Relaxed surfaces of Be2Ni3 (P4/mmm)

Miller indices refer to the conventional cell with roughly a = 2.5 Å, c = 13.9 Å. A slab's termination, or an adsorbate's site, needn't be the most stable one. Unless it was free, the lattice is the bulk crystal's, which may come from another functional.

A (001) slab (4 Be and 6 Ni atoms), relaxed in RPBE with the first 4 atoms held:
10
Lattice="2.5801 0 0 0 2.5801 0 0 0 26.5268" pbc="T T F"
Ni 1.29 1.29 11.449
Be 0 0 12.766
Ni 1.29 1.29 14.149
Be 0 0 15.493
Ni 0 0 7.009
Be 1.29 1.29 8.312
Ni 0 0 9.694
Ni 1.29 1.29 16.832
Be 0 0 18.243
Ni 1.29 1.29 19.521

A (001) slab with H added as an adsorbate (16 Be, 1 H and 24 Ni atoms), relaxed in RPBE with the first 28 atoms held:
41
Lattice="5.1602 0 0 0 5.1602 0 0 0 26.5268" pbc="T T F"
Ni 1.29 1.29 5.756
Ni 3.87 1.29 5.756
Ni 1.29 3.87 5.756
Ni 3.87 3.87 5.756
Be 0 0 7.033
Be 2.58 0 7.033
Be 0 2.58 7.033
Be 2.58 2.58 7.033
Ni 1.29 1.29 8.445
Ni 3.87 1.29 8.445
Ni 1.29 3.87 8.445
Ni 3.87 3.87 8.445
Be 0 0 9.784
Be 2.58 0 9.784
Be 0 2.58 9.784
Be 2.58 2.58 9.784
Ni 1.29 1.29 11.128
Ni 3.87 1.29 11.128
Ni 1.29 3.87 11.128
Ni 3.87 3.87 11.128
Be 0 0 12.511
Be 2.58 0 12.511
Be 0 2.58 12.511
Be 2.58 2.58 12.511
Ni 1.29 1.29 13.828
Ni 3.87 1.29 13.828
Ni 1.29 3.87 13.828
Ni 3.87 3.87 13.828
Ni 2.585 2.585 15.582
Ni 5.156 2.585 15.582
Ni 2.585 5.156 15.582
Ni 5.156 5.156 15.582
Be 1.29 1.29 16.914
Be 3.87 1.29 16.956
Be 1.29 3.87 16.956
Be 3.87 3.87 16.975
Ni 0.006 0.006 18.275
Ni 2.574 0.006 18.275
Ni 0.006 2.574 18.275
Ni 2.574 2.574 18.275
H 1.29 1.29 18.728

A (001) slab with H added as an adsorbate (16 Be, 1 H and 24 Ni atoms), relaxed in RPBE with the first 28 atoms held:
41
Lattice="5.1602 0 0 0 5.1602 0 0 0 26.5268" pbc="T T F"
Ni 1.29 1.29 5.756
Ni 3.87 1.29 5.756
Ni 1.29 3.87 5.756
Ni 3.87 3.87 5.756
Be 0 0 7.033
Be 2.58 0 7.033
Be 0 2.58 7.033
Be 2.58 2.58 7.033
Ni 1.29 1.29 8.445
Ni 3.87 1.29 8.445
Ni 1.29 3.87 8.445
Ni 3.87 3.87 8.445
Be 0 0 9.784
Be 2.58 0 9.784
Be 0 2.58 9.784
Be 2.58 2.58 9.784
Ni 1.29 1.29 11.128
Ni 3.87 1.29 11.128
Ni 1.29 3.87 11.128
Ni 3.87 3.87 11.128
Be 0 0 12.511
Be 2.58 0 12.511
Be 0 2.58 12.511
Be 2.58 2.58 12.511
Ni 1.29 1.29 13.828
Ni 3.87 1.29 13.828
Ni 1.29 3.87 13.828
Ni 3.87 3.87 13.828
Ni 0 0.007 15.577
Ni 2.58 0.004 15.588
Ni 0 2.573 15.577
Ni 2.58 2.576 15.588
Be 1.272 3.87 16.936
Be 3.888 3.87 16.936
Be 1.289 1.29 16.962
Be 3.871 1.29 16.962
Ni 2.58 2.583 18.242
Ni 2.58 5.157 18.242
Ni 0 2.602 18.293
Ni 0 5.138 18.293
H 0 3.87 19.324

A (001) slab with H added as an adsorbate (16 Be, 1 H and 24 Ni atoms), relaxed in RPBE with the first 28 atoms held:
41
Lattice="5.1602 0 0 0 5.1602 0 0 0 26.5268" pbc="T T F"
Ni 1.29 1.29 5.756
Ni 3.87 1.29 5.756
Ni 1.29 3.87 5.756
Ni 3.87 3.87 5.756
Be 0 0 7.033
Be 2.58 0 7.033
Be 0 2.58 7.033
Be 2.58 2.58 7.033
Ni 1.29 1.29 8.445
Ni 3.87 1.29 8.445
Ni 1.29 3.87 8.445
Ni 3.87 3.87 8.445
Be 0 0 9.784
Be 2.58 0 9.784
Be 0 2.58 9.784
Be 2.58 2.58 9.784
Ni 1.29 1.29 11.128
Ni 3.87 1.29 11.128
Ni 1.29 3.87 11.128
Ni 3.87 3.87 11.128
Be 0 0 12.511
Be 2.58 0 12.511
Be 0 2.58 12.511
Be 2.58 2.58 12.511
Ni 1.29 1.29 13.828
Ni 3.87 1.29 13.828
Ni 1.29 3.87 13.828
Ni 3.87 3.87 13.828
Ni 0 0 15.593
Ni 2.58 0 15.585
Ni 0 2.58 15.585
Ni 2.58 2.58 15.578
Be 1.301 1.301 16.944
Be 3.859 1.301 16.944
Be 1.301 3.859 16.944
Be 3.859 3.859 16.944
Ni 0 0 18.213
Ni 2.58 2.58 18.244
Ni 2.58 0 18.271
Ni 0 2.58 18.271
H 0 0 19.707

A (001) slab with OH added as an adsorbate (16 Be, 1 H, 24 Ni and 1 O atoms), relaxed in RPBE with the first 28 atoms held:
42
Lattice="5.1602 0 0 0 5.1602 0 0 0 26.5268" pbc="T T F"
Ni 1.29 1.29 5.756
Ni 3.87 1.29 5.756
Ni 1.29 3.87 5.756
Ni 3.87 3.87 5.756
Be 0 0 7.033
Be 2.58 0 7.033
Be 0 2.58 7.033
Be 2.58 2.58 7.033
Ni 1.29 1.29 8.445
Ni 3.87 1.29 8.445
Ni 1.29 3.87 8.445
Ni 3.87 3.87 8.445
Be 0 0 9.784
Be 2.58 0 9.784
Be 0 2.58 9.784
Be 2.58 2.58 9.784
Ni 1.29 1.29 11.128
Ni 3.87 1.29 11.128
Ni 1.29 3.87 11.128
Ni 3.87 3.87 11.128
Be 0 0 12.511
Be 2.58 0 12.511
Be 0 2.58 12.511
Be 2.58 2.58 12.511
Ni 1.29 1.29 13.828
Ni 3.87 1.29 13.828
Ni 1.29 3.87 13.828
Ni 3.87 3.87 13.828
Ni 0.008 0 15.593
Ni 2.572 0 15.593
Ni 0.014 2.58 15.582
Ni 2.566 2.58 15.582
Be 3.87 1.275 16.905
Be 3.87 3.883 16.897
Be 1.29 1.249 16.96
Be 1.29 3.914 16.961
Ni 0.007 2.58 18.181
Ni 2.573 2.58 18.181
Ni 2.63 0.004 18.316
Ni 5.11 0.004 18.316
O 3.87 5.062 19.839
H 3.87 0.725 20.358

A (001) slab with OH added as an adsorbate (16 Be, 1 H, 24 Ni and 1 O atoms), relaxed in RPBE with the first 28 atoms held:
42
Lattice="5.1602 0 0 0 5.1602 0 0 0 26.5268" pbc="T T F"
Ni 0 0 5.759
Ni 2.58 0 5.759
Ni 0 2.58 5.759
Ni 2.58 2.58 5.759
Be 1.29 1.29 7.062
Be 3.87 1.29 7.062
Be 1.29 3.87 7.062
Be 3.87 3.87 7.062
Ni 0 0 8.444
Ni 2.58 0 8.444
Ni 0 2.58 8.444
Ni 2.58 2.58 8.444
Ni 1.29 1.29 10.199
Ni 3.87 1.29 10.199
Ni 1.29 3.87 10.199
Ni 3.87 3.87 10.199
Be 0 0 11.516
Be 2.58 0 11.516
Be 0 2.58 11.516
Be 2.58 2.58 11.516
Ni 1.29 1.29 12.899
Ni 3.87 1.29 12.899
Ni 1.29 3.87 12.899
Ni 3.87 3.87 12.899
Be 0 0 14.243
Be 2.58 0 14.243
Be 0 2.58 14.243
Be 2.58 2.58 14.243
Ni 1.299 1.29 15.58
Ni 3.861 1.29 15.58
Ni 1.294 3.87 15.586
Ni 3.866 3.87 15.586
Be 0 2.597 16.932
Be 0 5.14 16.938
Be 2.58 2.633 16.992
Be 2.58 5.11 16.99
Ni 1.296 1.29 18.181
Ni 3.864 1.29 18.181
Ni 1.236 3.875 18.324
Ni 3.924 3.875 18.324
O 0 3.779 19.855
H 0 4.617 20.351

A (001) slab with OH added as an adsorbate (16 Be, 1 H, 24 Ni and 1 O atoms), relaxed in RPBE with the first 28 atoms held:
42
Lattice="5.1602 0 0 0 5.1602 0 0 0 26.5268" pbc="T T F"
Ni 1.29 1.29 5.756
Ni 3.87 1.29 5.756
Ni 1.29 3.87 5.756
Ni 3.87 3.87 5.756
Be 0 0 7.033
Be 2.58 0 7.033
Be 0 2.58 7.033
Be 2.58 2.58 7.033
Ni 1.29 1.29 8.445
Ni 3.87 1.29 8.445
Ni 1.29 3.87 8.445
Ni 3.87 3.87 8.445
Be 0 0 9.784
Be 2.58 0 9.784
Be 0 2.58 9.784
Be 2.58 2.58 9.784
Ni 1.29 1.29 11.128
Ni 3.87 1.29 11.128
Ni 1.29 3.87 11.128
Ni 3.87 3.87 11.128
Be 0 0 12.511
Be 2.58 0 12.511
Be 0 2.58 12.511
Be 2.58 2.58 12.511
Ni 1.29 1.29 13.828
Ni 3.87 1.29 13.828
Ni 1.29 3.87 13.828
Ni 3.87 3.87 13.828
Ni 2.598 2.598 15.587
Ni 5.142 2.598 15.587
Ni 2.598 5.142 15.587
Ni 5.142 5.142 15.587
Be 1.29 1.29 16.789
Be 3.87 1.29 16.953
Be 1.29 3.87 16.953
Be 3.87 3.87 17.03
Ni 0.033 0.033 18.262
Ni 2.547 0.033 18.262
Ni 0.033 2.547 18.262
Ni 2.547 2.547 18.262
O 1.29 1.29 19.508
H 1.29 1.29 20.483
